Relaxed structures from a DFT study of interstitial W in SiC (P63mc)

They can include metastable forms and reference structures, such as a clean host or a free molecule. Learned potentials proposed many of the starting structures, and made any amorphous part.

A periodic cell (C80Si80W), relaxed in HSE06:
161
Lattice="-6.1558 10.6622 0 7.6948 -2.6655 -10.0772 -12.3116 -5.3311 0" pbc="T T T"
Si -3.101 -5.318 -10.072
Si 0.027 -5.315 -10.068
Si 4.593 -2.67 -10.075
Si -1.537 -2.61 -10.065
Si 0.01 0.019 -10.074
Si 3.076 0.005 -10.075
Si -7.693 2.641 -10.072
Si -4.565 2.641 -10.062
Si -1.52 2.66 -10.074
Si 1.548 2.668 -10.074
Si -0.011 5.314 -10.075
Si 1.481 7.963 -10.069
C -6.16 -5.334 -8.189
C -3.073 -5.332 -8.202
C -7.695 -2.665 -8.186
C -4.616 -2.662 -8.192
C 1.535 -2.661 -8.188
C 4.606 -2.67 -8.185
C -1.539 -2.645 -8.182
C -9.237 0 -8.189
C -6.153 0.001 -8.192
C -3.078 0.004 -8.19
C 0.001 0.007 -8.181
C 3.077 0.003 -8.183
C -10.8 2.65 -8.189
C -7.69 2.671 -8.201
C -4.595 2.655 -8.176
C -1.532 2.662 -8.183
C 1.544 2.667 -8.182
C -6.154 5.333 -8.194
C -3.077 5.327 -8.188
C -0.007 5.324 -8.185
Si -4.615 -6.231 -7.585
Si -6.155 -3.552 -7.562
Si -3.076 -3.549 -7.57
Si -0.005 -3.546 -7.565
Si -7.692 -0.888 -7.562
Si -4.616 -0.887 -7.56
Si -1.546 -0.882 -7.56
Si 1.54 -0.887 -7.554
Si 4.611 -0.892 -7.557
Si -9.241 1.786 -7.584
Si -6.147 1.778 -7.567
Si 0.006 1.783 -7.551
Si -7.691 4.445 -7.585
Si -4.612 4.436 -7.563
Si -1.541 4.438 -7.553
Si 1.535 4.442 -7.555
Si -3.086 7.105 -7.557
Si -0.015 7.1 -7.551
Si -3.067 1.773 -7.546
Si 3.08 1.778 -7.547
C -7.697 -6.221 -5.658
C -6.158 -3.554 -5.663
C -3.082 -3.559 -5.674
C -10.773 -0.888 -5.657
C -7.696 -0.889 -5.663
C -4.624 -0.89 -5.665
C -1.562 -0.896 -5.679
C 1.537 -0.887 -5.656
C -12.316 1.774 -5.658
C -9.228 1.799 -5.698
C -6.155 1.779 -5.67
C -3.075 1.773 -5.654
C 0.001 1.778 -5.653
C -10.754 4.435 -5.699
C -7.686 4.448 -5.683
C -4.615 4.443 -5.667
C -1.54 4.44 -5.657
C -6.158 7.11 -5.668
C -3.081 7.107 -5.661
C -9.234 -3.554 -5.644
Si -6.128 -5.346 -5.095
Si -9.232 0.033 -5.094
Si -0.03 -0.015 -5.084
Si -10.769 2.667 -5.059
Si -7.689 2.677 -5.056
Si -9.224 5.327 -5.058
Si -9.235 -5.326 -5.016
Si -10.768 -2.667 -5.014
Si -7.699 -2.667 -5.02
Si -4.616 -2.667 -5.042
Si -1.547 -2.673 -5.049
Si -6.158 0.004 -5.041
Si -3.09 -0.003 -5.04
Si -4.617 2.667 -5.041
Si -1.541 2.665 -5.03
Si -6.152 5.333 -5.047
Si -3.079 5.33 -5.038
Si -0.003 5.331 -5.033
Si -4.62 7.994 -5.037
Si -1.541 7.994 -5.035
C -4.612 -2.669 -3.152
C -0.126 -0.072 -3.217
C -6.16 0.01 -3.151
C -3.11 -0.008 -3.152
C -9.23 0.137 -3.225
C -10.761 2.671 -3.167
C -7.681 2.692 -3.164
C -4.619 2.67 -3.151
C -12.192 5.268 -3.226
C -9.209 5.323 -3.165
C -6.146 5.335 -3.156
C -7.712 7.974 -3.159
C -9.235 -5.355 -3.111
C -10.795 -2.654 -3.11
C -7.675 -2.653 -3.112
C -12.315 0.004 -3.145
C -13.848 2.661 -3.146
C -1.551 2.664 -3.143
C -3.077 5.331 -3.149
C -4.623 7.989 -3.148
Si -7.461 -4.57 -2.551
Si -9.229 -1.511 -2.551
Si -11.008 -4.578 -2.55
Si -12.329 -1.77 -2.497
Si -6.141 -1.766 -2.5
Si -3.083 -1.783 -2.517
Si -13.853 0.887 -2.515
Si -10.79 0.922 -2.521
Si -7.672 0.937 -2.521
Si -4.63 0.895 -2.517
Si -1.597 0.885 -2.516
Si -15.392 3.537 -2.499
Si -12.29 3.523 -2.522
Si -9.224 3.557 -2.523
Si -6.148 3.568 -2.521
Si -3.085 3.557 -2.516
Si -10.719 6.216 -2.521
Si -7.685 6.207 -2.522
Si -4.614 6.217 -2.518
Si -6.185 8.838 -2.519
W -9.237 -3.556 -1.657
C -10.924 -4.529 -0.62
C -12.331 -1.769 -0.617
C -6.137 -1.764 -0.619
C -9.227 -1.609 -0.623
C -13.851 0.889 -0.623
C -10.776 0.911 -0.628
C -7.688 0.924 -0.627
C -4.629 0.895 -0.622
C -1.578 0.879 -0.626
C -15.39 3.536 -0.619
C -12.293 3.542 -0.629
C -9.227 3.555 -0.627
C -6.149 3.565 -0.624
C -3.083 3.556 -0.622
C -13.699 6.144 -0.622
C -10.738 6.21 -0.627
C -7.686 6.208 -0.625
C -4.613 6.218 -0.623
C -9.236 8.88 -0.623
C -6.181 8.857 -0.627
Si -15.388 0.001 0.001
Si -12.31 0.007 -0.003
Si -6.163 0.012 0
Si -13.843 2.665 -0.003
Si -10.767 2.67 -0.001
Si -1.55 2.659 -0.001
Si -10.768 7.989 0
Si -4.625 7.994 -0.002

A periodic cell (C80Si80W, charge +2), relaxed in HSE06:
161
Lattice="-6.1558 10.6622 0 7.6948 -2.6655 -10.0772 -12.3116 -5.3311 0" pbc="T T T"
Si -3.075 -5.33 -10.074
Si -4.617 -2.666 -10.071
Si -1.541 -2.668 -10.071
Si -6.15 0.002 -10.073
Si -3.076 0.002 -10.07
Si -0.001 -0.007 -10.075
Si -1.536 2.666 -10.075
C -7.568 2.734 -8.253
C -6.157 -5.334 -8.186
C -3.073 -5.332 -8.184
C -7.692 -2.672 -8.188
C -4.617 -2.667 -8.185
C -1.544 -2.67 -8.186
C 1.525 -2.66 -8.191
C 4.53 -2.617 -8.233
C -9.197 -0.026 -8.237
C -6.143 0.003 -8.185
C -3.073 0 -8.184
C -0.006 -0.017 -8.188
C 3.073 -0.005 -8.195
C 1.541 2.556 -8.234
C -10.774 2.685 -8.224
C -4.591 2.673 -8.189
C -1.528 2.668 -8.184
C -6.14 5.346 -8.191
C -3.072 5.335 -8.188
C 0.004 5.334 -8.187
Si -9.063 1.865 -7.949
Si 1.531 4.242 -7.695
Si -4.612 -6.197 -7.552
Si -6.149 -3.554 -7.555
Si -3.078 -3.55 -7.554
Si -0.005 -3.545 -7.556
Si -7.659 -0.902 -7.56
Si -4.605 -0.892 -7.554
Si -1.543 -0.899 -7.555
Si 1.534 -0.891 -7.555
Si 4.602 -0.859 -7.554
Si -0.023 1.738 -7.553
Si 3.102 1.745 -7.555
Si -6.1 1.773 -7.553
Si -3.067 1.774 -7.554
Si -4.611 4.447 -7.554
Si -7.671 4.487 -7.554
Si -3.122 7.107 -7.554
Si -0.186 7.196 -7.627
Si -1.552 4.435 -7.541
W -10.662 0.924 -6.707
C -7.7 -6.218 -5.663
C -9.234 -3.558 -5.665
C -6.156 -3.552 -5.663
C -3.079 -3.554 -5.662
C -7.681 -0.897 -5.672
C -4.615 -0.892 -5.663
C -1.54 -0.892 -5.663
C 1.537 -0.89 -5.662
C -6.151 1.78 -5.666
C -3.078 1.771 -5.663
C -0.001 1.771 -5.663
C -7.694 4.44 -5.666
C -4.622 4.444 -5.663
C -1.568 4.429 -5.655
C -10.78 4.462 -5.665
C -6.159 7.108 -5.663
C -3.083 7.111 -5.662
C -10.818 -0.923 -5.582
C -12.361 1.775 -5.589
C -9.224 1.814 -5.487
Si -6.166 -5.32 -5.036
Si -7.691 -2.676 -5.038
Si -4.616 -2.666 -5.037
Si -1.541 -2.666 -5.041
Si -9.156 -0.05 -4.954
Si -6.141 0.003 -5.038
Si -3.078 -0.005 -5.04
Si -0.004 -0.009 -5.04
Si 3.071 -0.003 -5.037
Si -1.546 2.649 -5.034
Si 1.538 2.634 -5.021
Si -7.663 2.68 -5.001
Si -4.609 2.669 -5.04
Si -9.227 5.34 -5.035
Si -6.155 5.334 -5.039
Si -3.097 5.334 -5.034
Si -4.626 7.998 -5.04
Si -1.566 8.013 -5.016
Si -10.78 2.761 -4.939
Si -0.09 5.284 -4.943
C -9.231 -5.328 -3.15
C -7.695 -2.66 -3.155
C -4.618 -2.666 -3.151
C -6.159 0.001 -3.154
C -3.081 -0.002 -3.152
C -0.002 -0.001 -3.152
C -4.613 2.667 -3.156
C -12.309 5.331 -3.153
C -6.158 5.328 -3.151
C -7.698 7.994 -3.153
C -4.619 7.996 -3.152
C -10.774 -2.669 -3.141
C -12.326 -0.004 -3.098
C -9.232 -0.01 -3.105
C -13.856 2.669 -3.137
C -10.786 2.679 -3.092
C -7.689 2.668 -3.128
C -1.538 2.664 -3.149
C -9.233 5.329 -3.149
C -3.079 5.331 -3.149
Si -10.774 -4.446 -2.527
Si -7.683 -4.434 -2.536
Si -12.315 -1.791 -2.498
Si -9.232 -1.794 -2.499
Si -6.153 -1.775 -2.521
Si -3.08 -1.779 -2.528
Si -13.867 0.895 -2.496
Si -10.778 0.889 -2.494
Si -7.684 0.891 -2.5
Si -4.62 0.891 -2.532
Si -1.544 0.888 -2.531
Si -15.393 3.557 -2.527
Si -12.328 3.568 -2.493
Si -9.225 3.563 -2.496
Si -6.148 3.551 -2.521
Si -3.078 3.553 -2.52
Si -10.77 6.222 -2.519
Si -7.695 6.22 -2.526
Si -4.618 6.215 -2.533
Si -6.161 8.883 -2.538
C -13.819 6.238 -0.65
C -10.767 -4.442 -0.632
C -12.311 -1.782 -0.611
C -9.232 -1.783 -0.613
C -6.15 -1.772 -0.627
C -13.854 0.892 -0.61
C -10.774 0.888 -0.611
C -7.697 0.886 -0.616
C -4.629 0.894 -0.641
C -1.546 0.892 -0.635
C -6.155 3.538 -0.635
C -15.383 3.558 -0.634
C -12.314 3.56 -0.608
C -9.23 3.556 -0.61
C -3.077 3.552 -0.625
C -10.763 6.222 -0.624
C -7.691 6.219 -0.625
C -4.615 6.208 -0.639
C -9.233 8.886 -0.627
C -6.157 8.883 -0.641
Si -0.009 0 -0.054
Si -6.155 5.303 -0.053
Si -15.344 5.356 -0.082
Si -4.616 7.986 -0.063
Si -7.684 -2.656 -0.002
Si -6.159 0.001 -0.003
Si -3.099 0.01 -0.049
Si -4.615 2.663 -0.009
Si -1.54 2.667 -0.001
Si -12.297 5.337 0
Si -3.075 5.326 -0.002
Si -10.772 7.997 -0.004
Si -7.692 8 -0.029

A periodic cell (C80Si80W, charge +3, net moment 1 μB), relaxed in HSE06:
161
Lattice="-6.1558 10.6622 0 7.6948 -2.6655 -10.0772 -12.3116 -5.3311 0" pbc="T T T"
Si -3.077 -5.328 -10.075
Si -4.618 -2.666 -10.071
Si -1.541 -2.668 -10.069
Si -6.151 -0.001 -10.074
Si -3.077 0.002 -10.068
Si -0.002 -0.007 -10.073
Si -1.537 2.668 -10.074
C -7.572 2.736 -8.268
C -6.161 -5.331 -8.188
C -3.076 -5.334 -8.185
C -7.697 -2.67 -8.189
C -4.619 -2.666 -8.186
C -1.547 -2.671 -8.185
C 1.523 -2.661 -8.191
C 4.523 -2.616 -8.238
C -9.23 -0.027 -8.218
C -6.156 0.003 -8.185
C -3.077 0.001 -8.185
C -0.009 -0.018 -8.188
C 3.07 -0.005 -8.196
C 1.536 2.559 -8.235
C -10.794 2.682 -8.218
C -4.596 2.672 -8.189
C -1.528 2.671 -8.184
C -6.141 5.344 -8.19
C -3.069 5.335 -8.188
C 0.024 5.345 -8.171
Si -9.078 1.867 -8.061
Si 1.522 4.236 -7.662
Si -0.187 7.197 -7.665
Si -4.618 -6.185 -7.552
Si -6.151 -3.551 -7.556
Si -3.08 -3.548 -7.554
Si -0.007 -3.546 -7.557
Si -7.664 -0.907 -7.553
Si -4.609 -0.891 -7.554
Si -1.547 -0.899 -7.555
Si 1.531 -0.892 -7.556
Si 4.599 -0.856 -7.558
Si -0.026 1.735 -7.556
Si 3.098 1.744 -7.558
Si -6.108 1.773 -7.558
Si -3.07 1.775 -7.555
Si -4.612 4.445 -7.554
Si -7.674 4.485 -7.558
Si -3.127 7.105 -7.558
Si -1.554 4.434 -7.538
W -10.588 0.995 -6.648
C -7.696 -6.217 -5.667
C -9.232 -3.557 -5.667
C -6.153 -3.553 -5.665
C -3.077 -3.552 -5.663
C -7.674 -0.907 -5.666
C -4.614 -0.891 -5.663
C -1.54 -0.89 -5.663
C 1.538 -0.89 -5.663
C -6.16 1.778 -5.667
C -3.081 1.771 -5.663
C -0.001 1.776 -5.666
C -7.698 4.438 -5.667
C -4.622 4.443 -5.663
C -1.566 4.427 -5.654
C -10.777 4.47 -5.664
C -6.158 7.107 -5.664
C -3.079 7.108 -5.667
C -10.805 -0.911 -5.629
C -12.347 1.76 -5.629
C -9.208 1.791 -5.475
Si -6.168 -5.313 -5.034
Si -7.685 -2.686 -5.034
Si -4.613 -2.664 -5.036
Si -1.539 -2.664 -5.042
Si -6.135 0 -5.034
Si -3.077 -0.005 -5.04
Si -0.003 -0.009 -5.042
Si 3.07 -0.005 -5.039
Si -1.549 2.647 -5.033
Si 1.539 2.625 -5.026
Si -7.642 2.696 -4.983
Si -4.609 2.67 -5.039
Si -9.222 5.349 -5.031
Si -6.152 5.336 -5.038
Si -3.097 5.332 -5.032
Si -4.625 7.998 -5.042
Si -1.573 8.017 -5.027
Si -9.138 -0.094 -4.918
Si -10.805 2.795 -4.917
Si -0.091 5.278 -4.947
C -9.228 -5.328 -3.152
C -7.692 -2.661 -3.154
C -6.158 0.001 -3.153
C -3.081 -0.002 -3.152
C -0.001 0 -3.154
C -4.614 2.667 -3.156
C -12.306 5.331 -3.154
C -7.697 7.995 -3.154
C -4.616 7.995 -3.154
C -10.771 -2.664 -3.148
C -4.616 -2.666 -3.15
C -12.319 -0.005 -3.107
C -9.231 -0.015 -3.091
C -13.847 2.666 -3.148
C -10.781 2.676 -3.09
C -7.687 2.669 -3.12
C -1.538 2.665 -3.149
C -9.231 5.33 -3.147
C -6.157 5.329 -3.15
C -3.077 5.331 -3.149
Si -10.774 -4.446 -2.534
Si -7.679 -4.434 -2.539
Si -12.316 -1.793 -2.5
Si -9.229 -1.804 -2.49
Si -6.15 -1.775 -2.519
Si -3.078 -1.778 -2.527
Si -13.865 0.892 -2.5
Si -10.779 0.885 -2.489
Si -7.678 0.891 -2.492
Si -4.62 0.892 -2.532
Si -1.546 0.889 -2.535
Si -15.392 3.555 -2.534
Si -12.331 3.571 -2.489
Si -9.219 3.569 -2.489
Si -6.144 3.553 -2.515
Si -3.078 3.552 -2.52
Si -10.768 6.224 -2.517
Si -7.693 6.223 -2.524
Si -4.618 6.215 -2.534
Si -6.16 8.883 -2.545
C -13.812 6.241 -0.656
C -10.767 -4.441 -0.635
C -12.311 -1.781 -0.614
C -9.232 -1.785 -0.61
C -6.149 -1.771 -0.625
C -13.854 0.891 -0.614
C -10.774 0.889 -0.611
C -7.698 0.885 -0.613
C -4.632 0.896 -0.643
C -1.549 0.894 -0.637
C -6.156 3.539 -0.633
C -15.384 3.557 -0.635
C -12.315 3.559 -0.609
C -9.231 3.557 -0.609
C -3.078 3.553 -0.625
C -10.763 6.222 -0.624
C -7.691 6.22 -0.621
C -4.616 6.207 -0.636
C -9.231 8.887 -0.624
C -6.157 8.884 -0.643
Si -3.105 0.012 -0.056
Si -0.014 0.004 -0.076
Si -6.157 5.303 -0.051
Si -15.334 5.363 -0.101
Si -4.62 7.982 -0.075
Si -7.681 -2.655 -0.001
Si -6.16 0.001 -0.002
Si -4.617 2.664 -0.009
Si -1.542 2.671 -0.004
Si -12.295 5.337 0
Si -3.074 5.325 -0.004
Si -10.772 7.996 -0.004
Si -7.691 7.999 -0.032

A periodic cell (C80Si80W, charge +4), relaxed in HSE06:
161
Lattice="-6.1558 10.6622 0 7.6948 -2.6655 -10.0772 -12.3116 -5.3311 0" pbc="T T T"
Si -6.17 -5.296 -10.064
Si 0.011 -5.315 -10.071
Si -7.671 -2.695 -10.064
Si 4.588 -2.665 -10.068
Si -6.112 -0.025 -10.069
Si 1.526 2.64 -10.067
Si -4.597 2.666 -10.066
Si -1.549 2.656 -10.075
Si -3.091 5.325 -10.074
Si -7.608 2.715 -9.994
Si -0.098 5.274 -10.002
Si -4.716 -7.82 -9.924
Si -9.127 -0.175 -9.922
C -6.158 -5.328 -8.183
C -3.084 -5.348 -8.205
C -7.693 -2.667 -8.183
C -4.628 -2.664 -8.2
C -1.546 -2.671 -8.193
C 1.539 -2.666 -8.193
C 4.617 -2.667 -8.186
C -6.164 0.002 -8.193
C -3.082 0.001 -8.193
C -0.002 0 -8.193
C 3.08 0.002 -8.193
C -7.689 2.668 -8.157
C -4.615 2.664 -8.185
C -1.542 2.665 -8.188
C 1.538 2.666 -8.185
C -6.157 5.331 -8.189
C -3.08 5.327 -8.188
C -0.018 5.32 -8.152
C -9.223 -0.011 -8.123
C -10.778 2.677 -8.125
Si -6.157 -3.552 -7.55
Si -3.097 -3.558 -7.591
Si -0.001 -3.555 -7.579
Si -4.612 -0.892 -7.559
Si -1.544 -0.888 -7.582
Si 1.54 -0.887 -7.59
Si 4.613 -0.885 -7.562
Si -3.078 1.774 -7.556
Si -0.008 1.777 -7.572
Si 3.079 1.774 -7.561
Si -4.619 4.441 -7.555
Si -3.082 7.101 -7.572
Si -4.625 -6.188 -7.52
Si -7.666 -0.91 -7.515
Si -9.22 1.785 -7.527
Si -6.139 1.774 -7.538
Si -1.561 4.429 -7.535
Si 1.521 4.429 -7.536
Si -7.69 4.457 -7.543
Si -0.021 7.098 -7.536
C -7.693 -6.221 -5.662
C -9.235 -3.551 -5.662
C -6.165 -3.556 -5.661
C -3.124 -3.582 -5.71
C -10.77 -0.873 -5.664
C -4.617 -0.89 -5.666
C -1.543 -0.894 -5.675
C 1.545 -0.884 -5.683
C -12.299 1.769 -5.665
C -9.226 1.781 -5.655
C -6.151 1.775 -5.656
C -3.077 1.776 -5.662
C 0 1.79 -5.67
C -7.696 4.448 -5.658
C -4.618 4.443 -5.662
C -6.161 7.108 -5.673
C -3.067 7.101 -5.67
C -7.687 -0.891 -5.643
C -10.778 4.442 -5.647
C -1.543 4.439 -5.649
Si -1.608 -2.705 -5.161
Si 0.005 0.014 -5.132
Si 3.083 0.003 -5.079
Si 1.543 2.692 -5.085
Si -4.601 7.995 -5.131
Si -1.514 7.987 -5.085
Si -6.156 -5.326 -5.035
Si -7.692 -2.666 -5.034
Si -4.634 -2.666 -5.048
Si -9.224 0.007 -5.034
Si -6.148 0.002 -5.029
Si -3.086 0.004 -5.048
Si -10.765 2.664 -5.034
Si -7.685 2.669 -5.033
Si -4.615 2.665 -5.038
Si -1.549 2.666 -5.041
Si -9.24 5.322 -5.037
Si -6.153 5.325 -5.044
Si -3.082 5.321 -5.041
Si -0.002 5.329 -5.038
C -4.632 -2.668 -3.156
C -10.764 -2.566 -3.194
C -12.303 0.004 -3.153
C -9.221 0.02 -3.151
C -3.068 -0.002 -3.151
C 0.025 0.021 -3.155
C -13.759 2.624 -3.194
C -10.753 2.661 -3.151
C -9.242 5.321 -3.151
C -7.821 7.924 -3.25
C -4.585 8.008 -3.155
C -9.24 -5.335 -3.143
C -7.699 -2.666 -3.146
Si -0.154 -1.866 -3.135
C -6.149 0.001 -3.146
C -7.683 2.674 -3.149
C -4.611 2.668 -3.149
C -1.533 2.667 -3.149
C -12.314 5.33 -3.147
C -6.15 5.343 -3.149
C -3.073 5.335 -3.149
Si -10.725 -4.253 -2.64
Si -15.2 3.501 -2.638
Si -7.667 -4.426 -2.503
Si -6.157 -1.772 -2.519
Si -3.121 -1.771 -2.528
Si -12.329 -1.748 -2.522
Si -9.202 -1.733 -2.522
Si -13.833 0.86 -2.522
Si -10.762 0.893 -2.517
Si -7.682 0.901 -2.519
Si -4.619 0.894 -2.518
Si -1.566 0.912 -2.51
Si -9.223 3.548 -2.519
Si -12.259 3.56 -2.521
Si -6.149 3.55 -2.518
Si -3.081 3.552 -2.52
Si -10.772 6.221 -2.518
Si -7.71 6.181 -2.525
Si -4.609 6.185 -2.508
W -4.928 9.593 -1.541
C -10.749 -4.457 -0.635
C -12.315 -1.777 -0.631
C -9.233 -1.782 -0.632
C -6.153 -1.773 -0.626
C -13.854 0.887 -0.632
C -10.773 0.889 -0.627
C -7.696 0.887 -0.626
C -4.62 0.89 -0.626
C -1.57 0.916 -0.618
C -6.158 3.55 -0.626
C -15.388 3.58 -0.633
C -12.315 3.558 -0.631
C -9.234 3.554 -0.627
C -3.082 3.553 -0.627
C -13.828 6.232 -0.617
C -10.768 6.22 -0.625
C -7.689 6.221 -0.63
C -4.608 6.179 -0.617
C -9.23 8.888 -0.631
C -6.211 8.853 -0.429
Si -10.773 -2.62 0
Si -12.304 0.008 -0.002
Si -9.234 0.008 -0.004
Si -6.159 0.003 -0.007
Si -10.766 2.663 0
Si -7.699 2.661 -0.006
Si -4.621 2.664 -0.002

A periodic cell (C80Si80W, charge +3, net moment 1 μB), relaxed in HSE06:
161
Lattice="-6.1558 10.6622 0 7.6948 -2.6655 -10.0772 -12.3116 -5.3311 0" pbc="T T T"
Si -6.164 -5.307 -10.071
Si -3.078 -5.292 -10.069
Si 0.011 -5.313 -10.073
Si -7.678 -2.684 -10.07
Si 4.596 -2.666 -10.076
Si -6.12 -0.02 -10.062
Si 1.53 2.648 -10.075
Si -4.595 2.664 -10.069
Si -4.711 -7.902 -9.964
Si -9.198 -0.129 -9.961
Si -7.602 2.718 -9.988
Si -0.055 5.3 -10.028
C -6.157 -5.329 -8.187
C -3.081 -5.337 -8.194
C -7.693 -2.666 -8.186
C -4.624 -2.664 -8.197
C -1.544 -2.667 -8.193
C 1.54 -2.666 -8.195
C 4.619 -2.666 -8.191
C -6.155 -0.001 -8.185
C -3.08 0.001 -8.193
C 0 0.002 -8.195
C 3.08 0.002 -8.194
C -4.614 2.664 -8.186
C -1.541 2.667 -8.193
C 1.54 2.669 -8.19
C -6.156 5.332 -8.19
C -3.079 5.328 -8.192
C -0.012 5.324 -8.166
C -9.22 -0.009 -8.135
C -10.774 2.679 -8.138
C -7.684 2.671 -8.149
Si -6.157 -3.553 -7.555
Si -3.092 -3.555 -7.582
Si 0 -3.554 -7.577
Si -4.61 -0.891 -7.557
Si -1.543 -0.886 -7.579
Si 1.54 -0.887 -7.586
Si 4.615 -0.886 -7.564
Si -3.076 1.775 -7.558
Si -0.005 1.78 -7.576
Si 3.079 1.775 -7.564
Si -4.617 4.442 -7.558
Si -3.079 7.102 -7.575
Si -4.622 -6.195 -7.532
Si -7.671 -0.904 -7.527
Si -9.223 1.783 -7.534
Si -6.138 1.772 -7.537
Si -1.553 4.434 -7.547
Si 1.528 4.437 -7.546
Si -7.691 4.459 -7.542
Si -0.012 7.1 -7.546
C -7.697 -6.221 -5.662
C -9.237 -3.554 -5.662
C -6.165 -3.557 -5.663
C -3.116 -3.575 -5.699
C -10.77 -0.873 -5.669
C -4.618 -0.891 -5.664
C -1.545 -0.891 -5.678
C 1.54 -0.887 -5.684
C -12.299 1.77 -5.67
C -9.227 1.781 -5.657
C -6.151 1.774 -5.654
C -3.077 1.776 -5.664
C -0.001 1.79 -5.677
C -10.779 4.443 -5.651
C -7.697 4.448 -5.657
C -4.618 4.442 -5.664
C -1.541 4.441 -5.657
C -6.161 7.106 -5.677
C -3.068 7.101 -5.677
C -7.689 -0.892 -5.647
Si -1.594 -2.696 -5.144
Si 0.001 0.014 -5.118
Si 3.073 -0.003 -5.072
Si 1.54 2.692 -5.09
Si -4.604 7.992 -5.117
Si -1.517 7.985 -5.09
Si -6.159 -5.328 -5.037
Si -7.694 -2.667 -5.036
Si -4.633 -2.666 -5.047
Si -9.225 0.007 -5.037
Si -6.151 0 -5.031
Si -3.086 0.002 -5.049
Si -10.765 2.665 -5.038
Si -7.687 2.668 -5.035
Si -4.615 2.665 -5.039
Si -1.547 2.667 -5.045
Si -9.241 5.324 -5.039
Si -6.155 5.326 -5.045
Si -3.08 5.323 -5.045
Si -0.002 5.329 -5.043
C -4.637 -2.67 -3.156
C -10.769 -2.558 -3.198
C -12.304 0.004 -3.156
C -9.223 0.019 -3.153
C -3.079 -0.002 -3.154
C -0.004 0.028 -3.182
C -13.756 2.616 -3.198
C -10.755 2.661 -3.153
C -7.686 2.671 -3.15
C -4.613 2.666 -3.15
C -1.537 2.669 -3.152
C -9.247 5.319 -3.152
C -6.156 5.334 -3.152
C -3.074 5.331 -3.152
C -7.818 7.927 -3.233
C -4.594 7.981 -3.181
C -9.257 -5.345 -3.134
C -7.705 -2.671 -3.146
C -6.155 -0.001 -3.147
C -12.321 5.328 -3.147
Si -0.156 -1.866 -3.027
Si -10.756 -4.237 -2.628
Si -15.202 3.466 -2.623
Si -7.68 -4.433 -2.499
Si -6.163 -1.775 -2.519
Si -3.126 -1.772 -2.524
Si -12.333 -1.746 -2.52
Si -9.207 -1.734 -2.519
Si -13.834 0.855 -2.52
Si -10.764 0.892 -2.518
Si -7.686 0.899 -2.519
Si -4.624 0.892 -2.52
Si -1.571 0.907 -2.518
Si -9.225 3.547 -2.52
Si -6.152 3.549 -2.52
Si -12.262 3.557 -2.518
Si -3.082 3.552 -2.52
Si -10.777 6.219 -2.518
Si -7.713 6.178 -2.523
Si -4.615 6.185 -2.516
W -4.804 9.667 -1.612
C -10.738 -4.421 -0.596
C -12.314 -1.773 -0.63
C -9.233 -1.776 -0.63
C -6.152 -1.772 -0.627
C -13.85 0.887 -0.63
C -10.772 0.89 -0.627
C -7.695 0.889 -0.627
C -4.619 0.891 -0.627
C -1.561 0.908 -0.628
C -15.352 3.571 -0.593
C -12.31 3.555 -0.628
C -9.232 3.555 -0.628
C -6.156 3.551 -0.627
C -3.079 3.554 -0.628
C -13.822 6.235 -0.616
C -10.767 6.22 -0.627
C -7.691 6.223 -0.632
C -4.609 6.191 -0.627
C -9.231 8.885 -0.632
C -6.18 8.867 -0.44
Si -12.305 0.007 -0.001
Si -9.232 0.009 -0.004
Si -6.158 0.004 -0.007
Si -10.765 2.664 -0.001
Si -7.696 2.664 -0.007
Si -4.619 2.666 -0.004
Si -9.239 5.326 -0.002
Si -10.78 7.992 -0.001
